Relaxed point defects in Mo4S32In17 (R3m)

Each is one defect in a periodic cell, named by the atoms that it adds and removes. Nearby atoms may have rearranged, and its site needn't be the most stable one. Unless it was free, the lattice is the bulk crystal's, which may come from another functional.

One interstitial In atom (In18Mo4S32), relaxed in r2SCAN with the lattice free:
54
Lattice="-7.5129 -4.4228 -6.1664 -0.0742 -8.718 6.1667 -15.1102 -8.7976 6.2351" pbc="T T T"
Mo -7.521 -4.421 -4.437
In -7.577 -8.762 -3.07
S -7.502 -6.347 -2.516
S -5.844 -3.474 -2.516
S -13.141 -9.937 -2.189
S -17.17 -10.098 -2.06
In -11.171 -8.736 -0.766
In -9.437 -5.681 -0.84
In -5.604 -5.528 -0.732
Mo -9.028 -12.311 -0.568
Mo -21.195 -12.391 -0.493
S -11.128 -11.099 0.55
S -7.499 -4.434 0.474
S -19.1 -11.215 0.67
S -20.77 -14.293 0.835
S -16.843 -14.201 0.798
S -13.236 -14.245 0.803
S -9.457 -14.212 0.761
S -15.098 -11.126 0.754
S -7.596 -10.989 0.761
S -9.458 -7.701 0.802
S -13.09 -7.647 0.754
S -5.662 -7.64 0.792
S -3.804 -4.421 0.792
In -15.075 -8.821 1.507
In -17.571 -16.14 2.163
In -14.967 -13.17 2.34
In -11.253 -6.739 2.34
In -3.896 -6.514 2.262
In -11.279 -11.012 3.053
In -3.864 -10.92 3.096
S -9.214 -12.204 3.689
S -11.402 -15.34 3.946
S -7.593 -8.742 3.946
S -3.588 -8.584 3.999
S -1.949 -5.746 4
S -18.872 -15.388 4.122
S -15.091 -15.085 4.107
S -16.739 -11.915 4.066
S -13.426 -11.87 4.062
S -11.609 -8.724 4.062
In -7.463 -10.85 5.327
In -13.156 -14.13 5.379
In -9.517 -7.828 5.378
In -5.683 -7.821 5.401
In -19.121 -17.62 5.576
In -17.064 -14.057 5.577
Mo -15.116 -10.452 5.674
S -15.087 -12.854 6.837
S -17.142 -16.387 6.94
S -11.373 -13.317 6.964
In -7.742 -13.054 9.208
S -15.187 -17.516 10.201
S -13.301 -14.55 10.232
